Relaxed structures from a DFT study of these cases:
- bis(ethylcyclopentadienyl)ruthenium adsorbed on a full inhibitor layer of diethyl disulfide (bound by Et2S2 → 2 C2H5S*; 2.5 per nm²) on bare Ru(0001)
- the reaction Ru(EtCp)2 → C14H17Ru* + H* (by C-H scission; Ru(EtCp)2 = bis(ethylcyclopentadienyl)ruthenium) at a full inhibitor layer of diethyl disulfide (bound by Et2S2 → 2 C2H5S*; 2.5 per nm²) on bare Ru(0001)
- the reaction [C2H5S]* + Ru(EtCp)2 → EtCp* + [C2H5S]Ru(EtCp) (Ru(EtCp)2 = bis(ethylcyclopentadienyl)ruthenium) at a full inhibitor layer of diethyl disulfide (bound by Et2S2 → 2 C2H5S*; 2.5 per nm²) on bare Ru(0001)
- bis(ethylcyclopentadienyl)ruthenium adsorbed on a full inhibitor layer of diethyl disulfide (bound by Et2S2 → 2 C2H5S*; 2.5 per nm²), less one molecule per cell, on bare Ru(0001)
- the reaction Ru(EtCp)2 → C14H17Ru* + H* (by C-H scission; Ru(EtCp)2 = bis(ethylcyclopentadienyl)ruthenium) at a full inhibitor layer of diethyl disulfide (bound by Et2S2 → 2 C2H5S*; 2.5 per nm²), less one molecule per cell, on bare Ru(0001)

They can include metastable forms and reference structures, such as a clean host or a free molecule. Learned potentials proposed many of the starting structures, and made any amorphous part.

A slab (C26H48Ru101S6), relaxed in r2SCAN+rVV10 with the first 50 atoms held:
181
Lattice="13.485 0 0 -6.7425 11.6784 0 0 0 27.5" pbc="T T F"
Ru 0 1.557 6
Ru 2.697 1.557 6
Ru 5.394 1.557 6
Ru 8.091 1.557 6
Ru 10.788 1.557 6
Ru -1.349 3.893 6
Ru 1.348 3.893 6
Ru 4.045 3.893 6
Ru 6.742 3.893 6
Ru 9.439 3.893 6
Ru -2.697 6.229 6
Ru 0 6.229 6
Ru 2.697 6.229 6
Ru 5.394 6.229 6
Ru 8.091 6.229 6
Ru -4.046 8.564 6
Ru -1.349 8.564 6
Ru 1.348 8.564 6
Ru 4.045 8.564 6
Ru 6.742 8.564 6
Ru -5.394 10.9 6
Ru -2.697 10.9 6
Ru 0 10.9 6
Ru 2.697 10.9 6
Ru 5.394 10.9 6
Ru 1.348 0.779 8.126
Ru 4.045 0.779 8.126
Ru 6.742 0.779 8.126
Ru 9.439 0.779 8.126
Ru 12.136 0.779 8.126
Ru 0 3.114 8.126
Ru 2.697 3.114 8.126
Ru 5.394 3.114 8.126
Ru 8.091 3.114 8.126
Ru 10.788 3.114 8.126
Ru -1.349 5.45 8.126
Ru 1.348 5.45 8.126
Ru 4.045 5.45 8.126
Ru 6.742 5.45 8.126
Ru 9.439 5.45 8.126
Ru -2.697 7.786 8.126
Ru 0 7.786 8.126
Ru 2.697 7.786 8.126
Ru 5.394 7.786 8.126
Ru 8.091 7.786 8.126
Ru -4.046 10.121 8.126
Ru -1.349 10.121 8.126
Ru 1.348 10.121 8.126
Ru 4.045 10.121 8.126
Ru 6.742 10.121 8.126
Ru 2.694 1.552 10.232
Ru 5.39 1.556 10.243
Ru 8.092 1.558 10.239
Ru 10.792 1.555 10.233
Ru -1.341 3.886 10.237
Ru 1.35 3.883 10.241
Ru 4.04 3.898 10.24
Ru 6.745 3.897 10.222
Ru -2.689 6.23 10.233
Ru 0.003 6.215 10.245
Ru 2.696 6.23 10.245
Ru 5.397 6.234 10.242
Ru 4.062 8.575 10.238
Ru -0.001 10.89 10.232
Ru 2.693 10.886 10.234
Ru 5.389 10.906 10.238
Ru -0.004 1.54 10.273
Ru 9.448 3.894 10.262
Ru 8.09 6.231 10.267
Ru -4.048 8.552 10.263
Ru -1.357 8.565 10.257
Ru 1.356 8.57 10.253
Ru 6.742 8.579 10.271
Ru -5.401 10.897 10.27
Ru -2.692 10.893 10.266
Ru 1.318 0.785 12.341
Ru 4.056 0.79 12.314
Ru 6.746 0.767 12.299
Ru 9.474 0.775 12.284
Ru 12.163 0.752 12.331
Ru 0.004 3.146 12.277
Ru 5.397 3.122 12.301
Ru 8.099 3.103 12.308
Ru 10.798 3.088 12.325
Ru 2.71 3.151 12.322
Ru -1.338 5.412 12.303
Ru 1.358 5.424 12.332
Ru 9.456 5.447 12.322
Ru 4.047 5.467 12.284
Ru 6.733 5.476 12.33
Ru -2.674 7.799 12.331
Ru 0.018 7.777 12.304
Ru 2.718 7.776 12.337
Ru 5.352 7.758 12.296
Ru 8.06 7.782 12.326
Ru -4.028 10.071 12.31
Ru -1.351 10.116 12.335
Ru 1.403 10.127 12.338
Ru 4.036 10.075 12.296
Ru 6.813 10.117 12.429
H 5.354 9.346 13.354
S 2.708 1.613 14.002
S 6.72 3.903 14.009
S -2.609 6.213 14.036
S 1.398 6.991 14.048
S -0.035 10.952 14.033
S 10.635 1.593 14.109
C 7.912 9.399 14.066
H 6.659 7.572 14.621
H -3.919 10.86 14.669
C 7.54 8.173 14.81
C -4.433 9.925 14.845
H 8.513 1.679 15.185
H -0.094 5.039 15.218
H 4.217 4.512 15.332
H 4.568 10.505 15.449
H -0.45 0.862 15.534
H -1.418 3.932 15.52
C 9.515 1.583 15.606
H 3.727 8.095 15.632
H 5.19 0.007 15.689
H 1.971 3.865 15.676
H 5.271 5.866 15.728
H 2.351 9.183 15.698
C 2.828 1.899 15.822
C 6.242 3.939 15.796
C -1.939 6.013 15.759
C 1.833 7.09 15.842
C -0.576 11.205 15.784
C -0.962 4.865 15.854
C 8.388 7.99 15.947
C -4.157 9.058 15.949
H -1.216 9.164 15.932
H 9.637 0.588 16.039
H 3.861 2.208 15.991
C 5.034 4.831 15.987
H -1.479 6.977 15.985
H 0.808 2.614 16.092
H 6.046 2.897 16.061
H 9.752 3.662 16.094
H 2.291 6.131 16.091
C 2.758 8.255 16.109
Ru 7.304 9.9 16.117
H 6.872 0.227 16.237
C 5.28 10.685 16.243
C 12.946 0.095 16.29
H 2.656 0.926 16.289
C 1.832 2.951 16.258
H 7.116 4.288 16.349
H -2.801 5.874 16.409
H 8.656 5.942 16.366
H 0.884 7.173 16.376
C -0.644 9.884 16.52
C 9.835 2.688 16.584
H -3.381 9.214 16.683
H 0.354 9.478 16.686
H -0.63 4.742 16.892
C 8.291 6.835 16.891
H 10.843 2.586 16.991
H 4.689 4.799 17.026
H 7.232 6.643 17.094
H 2.899 8.38 17.186
H 1.953 3.182 17.32
H 9.128 2.663 17.42
C 5.523 9.856 17.381
H -1.128 10.009 17.494
C -6.468 11.609 17.452
H 4.999 8.948 17.636
H 1.054 0.598 17.789
H -3.37 7.158 18.032
C 6.601 10.419 18.132
C 9.044 7.024 18.2
H 8.683 7.908 18.725
H 8.917 6.159 18.853
C 7.074 9.963 19.473
H 6.916 8.884 19.565
H -5.335 10.136 19.564
H 13.241 0.084 20.545
H 5.261 10.508 20.535
C 6.336 10.685 20.603
H 6.678 10.34 21.581

A slab (C12H30Ru100S6), relaxed in r2SCAN+rVV10 with the first 50 atoms held:
148
Lattice="13.485 0 0 -6.7425 11.6784 0 0 0 25" pbc="T T F"
Ru 0 1.557 6
Ru 2.697 1.557 6
Ru 5.394 1.557 6
Ru 8.091 1.557 6
Ru 10.788 1.557 6
Ru -1.349 3.893 6
Ru 1.348 3.893 6
Ru 4.045 3.893 6
Ru 6.742 3.893 6
Ru 9.439 3.893 6
Ru -2.697 6.229 6
Ru 0 6.229 6
Ru 2.697 6.229 6
Ru 5.394 6.229 6
Ru 8.091 6.229 6
Ru -4.046 8.564 6
Ru -1.349 8.564 6
Ru 1.348 8.564 6
Ru 4.045 8.564 6
Ru 6.742 8.564 6
Ru -5.394 10.9 6
Ru -2.697 10.9 6
Ru 0 10.9 6
Ru 2.697 10.9 6
Ru 5.394 10.9 6
Ru 1.348 0.779 8.126
Ru 4.045 0.779 8.126
Ru 6.742 0.779 8.126
Ru 9.439 0.779 8.126
Ru 12.136 0.779 8.126
Ru 0 3.114 8.126
Ru 2.697 3.114 8.126
Ru 5.394 3.114 8.126
Ru 8.091 3.114 8.126
Ru 10.788 3.114 8.126
Ru -1.349 5.45 8.126
Ru 1.348 5.45 8.126
Ru 4.045 5.45 8.126
Ru 6.742 5.45 8.126
Ru 9.439 5.45 8.126
Ru -2.697 7.786 8.126
Ru 0 7.786 8.126
Ru 2.697 7.786 8.126
Ru 5.394 7.786 8.126
Ru 8.091 7.786 8.126
Ru -4.046 10.121 8.126
Ru -1.349 10.121 8.126
Ru 1.348 10.121 8.126
Ru 4.045 10.121 8.126
Ru 6.742 10.121 8.126
Ru 2.694 1.556 10.231
Ru 8.09 1.559 10.243
Ru 10.794 1.552 10.234
Ru 4.039 3.9 10.245
Ru 6.742 3.897 10.222
Ru -2.693 6.234 10.23
Ru 8.084 6.238 10.247
Ru 4.059 8.57 10.235
Ru 0 10.892 10.228
Ru 2.702 10.89 10.247
Ru 0.003 1.546 10.266
Ru 5.39 1.556 10.251
Ru -1.347 3.892 10.258
Ru 1.351 3.887 10.255
Ru 9.44 3.891 10.262
Ru -0.002 6.217 10.258
Ru 2.694 6.234 10.254
Ru 5.392 6.239 10.252
Ru -4.048 8.565 10.257
Ru -1.357 8.563 10.265
Ru 1.36 8.572 10.257
Ru 6.741 8.564 10.258
Ru -5.396 10.897 10.251
Ru -2.702 10.901 10.251
Ru 5.401 10.902 10.257
Ru 1.311 0.745 12.342
Ru 4.049 0.778 12.323
Ru 6.745 0.772 12.307
Ru 9.46 0.777 12.292
Ru 2.705 3.149 12.335
Ru 5.395 3.126 12.305
Ru 8.095 3.111 12.318
Ru 10.794 3.106 12.328
Ru 0.005 3.151 12.286
Ru -1.334 5.415 12.333
Ru 1.36 5.429 12.35
Ru 4.042 5.46 12.29
Ru 6.736 5.503 12.342
Ru 9.44 5.463 12.303
Ru -2.71 7.837 12.346
Ru 0.025 7.786 12.314
Ru 2.718 7.785 12.338
Ru 5.408 7.795 12.3
Ru 8.041 7.822 12.298
Ru -4.049 10.076 12.296
Ru -1.378 10.119 12.329
Ru 1.393 10.128 12.341
Ru 4.057 10.07 12.288
Ru 6.757 10.112 12.305
Ru 12.168 0.739 12.353
S 10.76 1.499 14.049
S 2.658 1.573 13.997
S 6.71 3.922 14.003
S -2.702 6.219 13.997
S -0.038 10.914 14.017
S 1.418 7.003 14.078
H 4.187 4.415 15.39
H 3.638 8.552 15.373
H 0.261 2.215 15.538
H -2.113 9.439 15.535
H 9.015 0.991 15.582
H 1.293 3.646 15.567
H 5.148 5.886 15.569
C 10.097 1.019 15.721
H -1.389 4.253 15.714
C 2.352 1.782 15.805
C 6.277 4.065 15.792
C -2.643 6 15.835
C 2.025 7.196 15.822
H 2.119 9.353 15.754
C -0.537 10.878 15.801
H 10.465 0.003 15.877
H 5.531 0.051 15.915
H -0.506 5.759 15.902
H -0.549 8.719 15.902
C 1.138 2.661 16.016
C 5.007 4.873 15.954
H 2.668 6.331 15.99
C 2.757 8.506 16.017
H 6.174 3.038 16.149
H 9.917 5.482 16.096
C -1.206 9.561 16.134
H 2.22 0.772 16.199
H 3.266 2.218 16.216
C -1.402 5.222 16.215
H 7.135 4.533 16.277
H -2.664 7.006 16.257
H 0.371 11.053 16.383
H 1.146 7.111 16.463
H 10.142 2.983 16.601
C 10.518 1.979 16.809
H 11.604 2.033 16.899
H 4.724 4.931 17.01
H 0.935 2.784 17.084
H 3.069 8.607 17.061
H -1.466 9.525 17.196
H -1.363 5.063 17.298
H 10.112 1.654 17.771
